Relaxed structures: P-3m1 Co2AlSi2(0001) on P63/mmc Zn(0001)

4 cells of Co2AlSi2(0001) on 9 of Zn(0001), with [2-1-10] along [11-20]; the film is strained by +1.5% and +1.5% in the plane and −0.4% along its normal. The learned potential PET-MAD placed the film on the substrate, for up to three pairs of terminations. DFT then relaxed up to 6 Å on each side of the interface, with the rest of the substrate held and the rest of the film rigid, and the same atoms of each slab alone.

The strained slab of P-3m1 Co2AlSi2(0001) alone (12 Al, 24 Co and 24 Si atoms), relaxed in r2SCAN+rVV10:
60
Lattice="7.8833 0 0 -3.9416 6.8271 0 0 0 25.6" pbc="T T F"
Si 1.46 2.2 6.728
Si 5.402 2.2 6.728
Si -0.511 5.613 6.728
Si 3.431 5.613 6.728
Co -0.514 3.339 7.478
Co 3.428 3.339 7.478
Co -2.485 6.753 7.478
Co 1.457 6.753 7.478
Al -0.513 1.063 8.145
Al 3.428 1.063 8.145
Al -2.484 4.477 8.145
Al 1.457 4.477 8.145
Co 1.457 2.201 9.002
Co 5.399 2.201 9.002
Co -0.513 5.615 9.002
Co 3.428 5.615 9.002
Si -0.514 3.339 9.801
Si 3.428 3.339 9.801
Si -2.484 6.752 9.801
Si 1.457 6.752 9.801
Si 1.455 2.2 11.219
Si 5.397 2.2 11.219
Si -0.516 5.614 11.219
Si 3.426 5.614 11.219
Co -0.515 3.337 12.069
Co 3.426 3.337 12.069
Co -2.486 6.751 12.069
Co 1.455 6.751 12.069
Al -0.515 1.062 12.8
Al 3.426 1.062 12.8
Al -2.486 4.475 12.8
Al 1.456 4.475 12.8
Co 1.455 2.199 13.531
Co 5.397 2.199 13.531
Co -0.515 5.613 13.531
Co 3.426 5.613 13.531
Si -0.517 3.339 14.362
Si 3.425 3.339 14.362
Si -2.488 6.753 14.362
Si 1.454 6.753 14.362
Si 1.456 2.205 15.8
Si 5.398 2.205 15.8
Si -0.515 5.619 15.8
Si 3.427 5.619 15.8
Co -0.514 3.343 16.583
Co 3.427 3.343 16.583
Co -2.485 6.757 16.583
Co 1.457 6.757 16.583
Al -0.514 1.068 17.463
Al 3.427 1.068 17.463
Al -2.485 4.481 17.463
Al 1.456 4.481 17.463
Co 1.458 2.205 18.107
Co 5.399 2.205 18.107
Co -0.513 5.619 18.107
Co 3.429 5.619 18.107
Si -0.515 3.343 18.848
Si 3.427 3.343 18.848
Si -2.486 6.756 18.848
Si 1.456 6.756 18.848
